Relaxed surfaces of Ba3In2O6 (I4/mmm)

Miller indices refer to the conventional cell with roughly a = 4.2 Å, c = 21.7 Å. A slab's termination, or an adsorbate's site, needn't be the most stable one. Unless it was free, the lattice is the bulk crystal's, which may come from another functional.

A (215) slab (18 Ba, 12 In and 36 O atoms), relaxed in r2SCAN:
66
Lattice="9.3973 0 0 -4.6987 11.8021 0 0 0 27.8291" pbc="T T F"
O 2.399 0.74 8.182
In -0.543 11.595 8.363
O 0.13 9.81 8.9
O 5.441 1.068 9.286
Ba 3.612 3.273 9.559
In 0.995 0.52 9.709
Ba 2.7 10.33 9.66
O 1.577 5.128 9.838
Ba 0.099 7.32 9.957
O 8.438 1.049 10.119
O -3.689 10.473 10.617
O 4.538 5.317 10.71
O 2.612 8.147 10.786
In 6.515 1.349 11.141
O 1.901 1.835 11.054
Ba -0.082 3.782 11.246
In 2.747 6.107 11.315
O -1.751 6.079 11.417
Ba 5.593 7.861 11.484
Ba -0.972 11.061 11.517
O 4.664 2.094 11.91
O 1.808 11.211 11.981
O 0.957 6.142 12.519
O -0.783 8.86 12.506
O 7.507 2.401 12.7
Ba -0.033 0.086 12.865
Ba 5.65 4.505 12.915
In 2.799 2.14 12.983
O 3.797 6.593 13.247
In -0.912 6.881 13.17
Ba 1.896 8.791 13.3
O 0.902 2.854 13.649
O 2.77 0.184 13.776
O 4.748 9.543 14.054
O 6.616 6.873 14.18
Ba 5.622 0.937 14.53
O 3.72 3.134 14.582
In -0.968 2.847 14.659
In 4.719 7.587 14.846
Ba 1.868 5.222 14.914
Ba -1.846 9.641 14.964
O 0.011 7.326 15.129
O 8.301 0.867 15.323
O 6.56 3.585 15.31
O 1.011 10.318 15.848
O 2.854 7.634 15.919
Ba 1.925 1.866 16.345
Ba 3.792 10.469 16.312
O -0.128 3.649 16.412
In 4.771 3.621 16.514
Ba -1.797 5.945 16.583
In 1.003 8.378 16.688
O 5.617 7.893 16.775
O 4.906 1.581 17.043
O 2.98 4.41 17.119
O -2.889 11.057 17.212
O -0.92 8.678 17.71
Ba 7.418 2.408 17.873
O 5.941 4.6 17.991
In -2.875 9.207 18.12
Ba 0.119 11.199 18.17
Ba 3.906 6.455 18.27
O 2.077 8.66 18.543
O 2.689 11.72 18.929
In 3.362 9.935 19.466
O 5.119 8.987 19.647

A (211) slab (36 Ba, 24 In and 72 O atoms), relaxed in r2SCAN:
132
Lattice="11.2269 0 0 -4.7196 18.1924 0 0 0 27.0346" pbc="T T F"
Ba -0.014 0.265 7.903
O 8.265 4.413 8.128
O -3.8 15.043 8.203
O 2.727 7.244 8.46
Ba 2.551 16.995 8.466
Ba 5.073 8.241 8.564
O 0.056 16.15 8.567
O 1.075 2.258 8.727
O 8.826 1.166 8.834
In -1.983 15.961 8.782
In 0.817 7.364 8.916
O -0.734 11.922 8.93
O 3.524 14.559 9
In 7.524 5.922 9.149
In 5.536 15.009 9.09
O 6.176 10.571 9.2
Ba 10.273 3.651 9.547
Ba 3.119 4.698 9.5
O 5.485 5.561 9.459
Ba 0.77 13.743 9.536
O -2.709 17.765 9.455
Ba -3.072 12.559 9.633
O -0.274 8.781 9.724
O 5.308 16.972 9.666
O 7.39 7.841 9.832
Ba 6.717 2.81 9.872
O 0.534 5.822 10.242
In 2.19 1.555 10.323
Ba 4.281 11.884 10.313
O 4.195 2.15 10.414
In -0.134 10.738 10.504
O -1.806 14.91 10.578
In 9.041 0.382 10.764
O 1.888 11.203 10.792
O 5.912 14.06 10.899
O 2.368 17.754 10.893
O 8.304 5.143 10.993
In 6.737 9.585 10.964
O 4.755 8.918 11.248
Ba -0.159 17.45 11.273
O 1.411 3.308 11.454
O 8.926 2.336 11.631
Ba -1.617 7.431 11.62
Ba 2.333 8.523 11.578
Ba -3.925 16.449 11.608
O -1.053 12.308 11.719
O 6.838 11.499 11.933
Ba 5.816 6.41 12.041
O 3.309 5.738 12.108
Ba 3.493 15.428 12.072
O 2.158 0.516 12.244
In 1.303 5.202 12.31
O 0.984 14.812 12.272
In -1.033 14.25 12.445
O -0.24 9.683 12.487
O 5.085 17.748 12.566
O 7.54 8.726 12.739
In 8.333 4.097 12.768
In 6.028 13.188 12.876
Ba 3.789 2.922 13.03
O 6.303 3.619 12.978
O 3.998 12.719 13.072
O 0.54 6.928 13.198
Ba 1.465 12.027 13.283
O -1.844 16.015 13.347
Ba -0.022 1.953 13.382
Ba -2.338 11.026 13.652
O 5.992 15.157 13.687
Ba 7.402 0.953 13.752
O 8.327 6.051 13.836
O 4.869 0.261 13.963
Ba 5.078 10.058 14.005
O 2.564 9.361 14.056
In -1.881 17.984 14.158
O 1.327 4.253 14.296
In 0.534 8.883 14.267
O 9.107 3.297 14.547
O -0.938 13.424 14.469
In 5.18 16.922 14.589
In 7.564 7.778 14.725
O 6.709 12.463 14.79
O 3.163 16.361 14.762
O 5.559 7.241 14.927
Ba 3.051 6.57 14.993
Ba 0.655 15.744 14.962
O 2.029 1.48 15.101
O 9.92 0.671 15.316
Ba -0.743 5.548 15.415
O -0.059 10.643 15.403
Ba -3.154 14.723 15.427
Ba 6.535 4.457 15.457
O 7.456 9.672 15.58
O 4.112 4.062 15.786
Ba 4.306 13.722 15.762
O 0.563 7.836 16.041
In 2.13 3.395 16.071
O 1.78 13.418 16.141
O -1.765 17.112 16.135
O 6.979 1.777 16.243
In -0.174 12.598 16.27
In 9.001 2.242 16.53
O 5.954 16.263 16.457
O 4.672 10.83 16.62
Ba 4.587 1.096 16.721
In 6.677 11.424 16.711
O 8.333 7.158 16.792
O 1.477 5.139 17.202
Ba 2.15 10.17 17.162
O 9.141 4.198 17.31
Ba 0.712 0.42 17.402
O -1.161 14.2 17.368
Ba 5.748 8.282 17.534
Ba -1.406 9.329 17.488
Ba 3.378 17.429 17.499
O 3.382 7.418 17.575
O 6.856 13.407 17.579
O 2.691 2.408 17.835
In 1.343 7.057 17.886
In -1.388 16.163 17.945
O 0.623 16.613 18.034
O 9.601 1.058 18.105
In 8.05 5.615 18.119
O 0.041 11.813 18.2
O 7.792 10.721 18.307
In 6.131 15.212 18.252
Ba 3.794 4.739 18.47
O 4.092 15.023 18.467
O 6.14 5.736 18.575
Ba 1.596 14.177 18.569
O -3.279 16.129 18.832
O 0.602 8.567 18.907
Ba -2.346 12.715 19.131

A (102) slab (18 Ba, 12 In and 36 O atoms), relaxed in r2SCAN with the first 28 atoms held:
66
Lattice="4.2026 0 0 0 23.227 0 0 0 29.2584" pbc="T T F"
In 0 8.028 12.317
O 2.101 8.396 12.46
O 2.101 20.01 12.46
Ba 2.101 14.549 12.594
O 2.101 3.244 12.714
Ba 0 21.706 13.118
O 2.101 16.942 13.523
Ba 2.101 5.637 13.642
O 2.101 0.176 13.777
O 2.101 11.789 13.777
In 0 12.158 13.92
In 2.101 18.881 14.276
O 0 7.636 14.419
O 0 19.249 14.419
Ba 0 2.175 14.553
O 0 14.097 14.672
Ba 2.101 9.332 15.077
O 0 4.568 15.482
Ba 0 16.49 15.601
O 0 11.029 15.736
O 0 22.642 15.736
In 2.101 23.011 15.879
In 0 6.507 16.234
O 2.101 6.876 16.378
O 2.101 18.489 16.378
Ba 2.101 13.028 16.512
O 2.101 1.723 16.631
Ba 0 20.185 17.036
O 0 2.66 7.779
In 2.101 3.175 8.097
O 2.101 4.915 9.115
Ba 0 0.34 9.254
O 2.101 1.926 9.776
O 2.101 13.318 9.796
Ba 2.101 7.218 9.874
In 0 13.709 10.113
O 0 19.937 10.165
O 0 9.008 10.424
In 2.101 20.495 10.443
O 2.101 22.486 10.504
Ba 0 3.782 10.712
Ba 2.101 10.792 11.083
O 0 15.477 11.137
O 0 6.089 11.638
O 0 1.055 11.801
O 0 12.404 11.767
Ba 0 17.838 11.813
In 2.101 1.252 11.886
O 2.101 15.538 17.284
Ba 2.101 4.122 17.478
O 2.101 10.159 17.666
O 2.101 21.925 17.702
In 0 10.543 17.812
In 2.101 17.372 18.138
Ba 0 0.718 18.271
O 0 6.228 18.383
O 0 12.538 18.429
O 0 17.688 18.533
O 0 3.098 18.955
Ba 2.101 7.819 19.11
O 0 9.631 19.719
Ba 0 14.747 19.684
In 0 4.856 19.989
Ba 2.101 11.477 20.224
O 2.101 5.26 20.326
O 2.101 13.847 20.598

A (105) slab (12 Ba, 8 In and 24 O atoms), relaxed in r2SCAN:
44
Lattice="4.2026 0 0 -2.1013 15.0864 0 0 0 27.9131" pbc="T T F"
O 0 10.402 8.57
O 2.101 0.256 8.97
O 2.101 6.331 8.991
Ba 2.101 9.257 9.117
In 0 0.284 9.461
In 0 6.461 9.526
Ba 2.101 3.383 9.585
Ba 0 12.398 9.821
O 0 1.998 10.527
O 0 4.721 10.565
O 2.101 13.917 10.9
O 0 7.806 11.048
O 2.101 10.879 11.191
O 2.101 3.384 12.219
Ba 2.101 0.512 12.341
In 0 3.407 12.342
Ba 2.101 6.233 12.29
In 2.101 12.468 12.512
Ba 0 9.702 12.752
O 0 12.875 12.79
O 0 1.641 13.581
O 0 4.97 13.823
O 2.101 8.095 14.09
O 2.101 11.424 14.332
O 2.101 0.189 15.123
Ba 2.101 3.362 15.161
In 0 0.596 15.401
Ba 0 6.831 15.623
In 2.101 9.657 15.571
Ba 0 12.552 15.572
O 0 9.68 15.694
O 0 2.185 16.722
O 2.101 5.259 16.865
O 2.101 14.233 17.013
O 2.101 8.344 17.349
O 2.101 11.067 17.386
Ba 2.101 0.666 18.092
Ba 0 9.681 18.328
In 2.101 6.603 18.387
In 2.101 12.78 18.453
Ba 0 3.808 18.796
O 0 6.733 18.922
O 0 12.808 18.943
O 2.101 2.662 19.343
